Relaxed crystal structures

YP5O14 (Pnma), relaxed in r2SCAN:
{"group": "Pnma", "cell": {"a": 8.724, "b": 12.747, "c": 8.983}, "sites": [["Y", "4c", 0.0192, 0.25, 0.0573], ["P", "4c", 0.4285, 0.25, 0.0068], ["P", "8d", 0.009, 0.5824, 0.2978], ["P", "8d", 0.2431, 0.5679, 0.7731], ["O", "4c", 0.2721, 0.25, 0.9422], ["O", "4c", 0.4607, 0.25, 0.1676], ["O", "8d", 0.0069, 0.6358, 0.1537], ["O", "8d", 0.0257, 0.1533, 0.5643], ["O", "8d", 0.1124, 0.5063, 0.6803], ["O", "8d", 0.1568, 0.1171, 0.1602], ["O", "8d", 0.1652, 0.5301, 0.3441], ["O", "8d", 0.1738, 0.6276, 0.8965]]}

Pb2UO2(PO4)2 (P-1), relaxed in r2SCAN:
{"group": "P-1", "cell": {"a": 6.682, "b": 6.873, "c": 10.485, "alpha": 86.09, "beta": 78.15, "gamma": 81.61}, "sites": [["Pb", "2i", 0.233, 0.45, 0.2274], ["Pb", "2i", 0.2259, 0.7993, 0.548], ["U", "2i", 0.3856, 0.1164, 0.8395], ["P", "2i", 0.1329, 0.9663, 0.1823], ["P", "2i", 0.2208, 0.3165, 0.5501], ["O", "2i", 0.0345, 0.1399, 0.851], ["O", "2i", 0.0436, 0.1601, 0.2475], ["O", "2i", 0.0923, 0.1637, 0.5205], ["O", "2i", 0.0876, 0.4829, 0.6329], ["O", "2i", 0.2651, 0.8273, 0.2659], ["O", "2i", 0.2993, 0.0046, 0.0587], ["O", "2i", 0.3371, 0.413, 0.425], ["O", "2i", 0.3569, 0.3631, 0.8921], ["O", "2i", 0.3811, 0.2048, 0.6258], ["O", "2i", 0.4272, 0.8662, 0.7881]]}

CaNb2O(P4O13)(P2O7) (C2/m), relaxed in r2SCAN:
{"group": "C2/m", "cell": {"a": 13.336, "b": 10.656, "c": 12.419, "beta": 96.1}, "sites": [["Ca", "4i", 0.2247, 0, 0.6363], ["Nb", "4g", 0, 0.2449, 0], ["Nb", "4i", 0.2862, 0, 0.3215], ["P", "4i", 0.1402, 0, 0.9091], ["P", "4i", 0.3431, 0, 0.0428], ["P", "8j", 0.0602, 0.2632, 0.6027], ["P", "8j", 0.1101, 0.2399, 0.2674], ["O", "4h", 0, 0.3302, 0.5], ["O", "4i", 0.1265, 0, 0.7897], ["O", "4i", 0.2593, 0, 0.9424], ["O", "4i", 0.2774, 0, 0.4589], ["O", "4i", 0.2971, 0, 0.1459], ["O", "8j", 0.0237, 0.1946, 0.3381], ["O", "8j", 0.0571, 0.2394, 0.1498], ["O", "8j", 0.0946, 0.3817, 0.9726], ["O", "8j", 0.0987, 0.116, 0.9647], ["O", "8j", 0.1018, 0.3692, 0.6756], ["O", "8j", 0.1308, 0.1688, 0.5689], ["O", "8j", 0.1506, 0.3639, 0.3005], ["O", "8j", 0.1845, 0.1317, 0.2778]]}

CaNb2O(P4O13)(P2O7) (C2/m), relaxed in r2SCAN:
{"group": "C2/m", "cell": {"a": 12.914, "b": 10.565, "c": 12.359, "beta": 96.78}, "sites": [["Ca", "4g", 0, 0.2705, 0], ["Nb", "4i", 0.2049, 0, 0.6382], ["Nb", "4i", 0.2271, 0, 0.3334], ["P", "4i", 0.1186, 0, 0.8912], ["P", "4i", 0.3108, 0, 0.0751], ["P", "8j", 0.0671, 0.2797, 0.6112], ["P", "8j", 0.1166, 0.2806, 0.2688], ["O", "4h", 0, 0.3168, 0.5], ["O", "4i", 0.1837, 0, 0.7872], ["O", "4i", 0.2066, 0, 0.9925], ["O", "4i", 0.2038, 0, 0.4851], ["O", "4i", 0.2593, 0, 0.1897], ["O", "8j", 0.003, 0.3191, 0.3002], ["O", "8j", 0.1217, 0.3036, 0.1532], ["O", "8j", 0.1319, 0.3793, 0.9294], ["O", "8j", 0.0594, 0.1205, 0.8884], ["O", "8j", 0.159, 0.3663, 0.6231], ["O", "8j", 0.0904, 0.1411, 0.6128], ["O", "8j", 0.19, 0.3648, 0.3468], ["O", "8j", 0.1309, 0.1431, 0.3104]]}

KU2P3O14 (Pbcn), relaxed in r2SCAN:
{"group": "Pbcn", "cell": {"a": 10.778, "b": 10.381, "c": 11.208}, "sites": [["K", "4c", 0, 0.1057, 0.25], ["U", "8d", 0.1951, 0.1768, 0.5999], ["P", "4c", 0, 0.5775, 0.25], ["P", "8d", 0.1844, 0.428, 0.3852], ["O", "8d", 0.0466, 0.1018, 0.5951], ["O", "8d", 0.0484, 0.4831, 0.3499], ["O", "8d", 0.1067, 0.3479, 0.6999], ["O", "8d", 0.1565, 0.2483, 0.1131], ["O", "8d", 0.1568, 0.292, 0.4269], ["O", "8d", 0.2336, 0.0671, 0.7749], ["O", "8d", 0.2311, 0.4845, 0.9828]]}

InSb(P2O7)2 (Pna21), relaxed in r2SCAN:
{"group": "Pna2_1", "cell": {"a": 7.955, "b": 16.154, "c": 7.999}, "sites": [["In", "4a", 0.0167, 0.1261, -0.0008], ["Sb", "4a", 0.0191, 0.3773, 0.5012], ["P", "4a", 0.0885, 0.5672, 0.6245], ["P", "4a", 0.0962, 0.8136, 0.897], ["P", "4a", 0.1064, 0.3294, 0.8858], ["P", "4a", 0.1252, 0.0753, 0.5965], ["O", "4a", 0.0053, 0.3216, 0.7183], ["O", "4a", 0.0206, 0.4101, 0.9675], ["O", "4a", 0.0194, 0.0042, 0.5418], ["O", "4a", 0.0346, 0.4244, 0.2741], ["O", "4a", 0.0547, 0.1586, 0.5108], ["O", "4a", 0.068, 0.2559, 0.9926], ["O", "4a", 0.0742, 0.7194, 0.8857], ["O", "4a", 0.1006, 0.855, 0.7317], ["O", "4a", 0.1279, 0.4746, 0.5991], ["O", "4a", 0.1428, 0.094, 0.7788], ["O", "4a", 0.1972, 0.567, 0.0174], ["O", "4a", 0.2126, 0.8519, 0.3611], ["O", "4a", 0.2433, 0.3297, 0.496], ["O", "4a", 0.2461, 0.6163, 0.637]]}
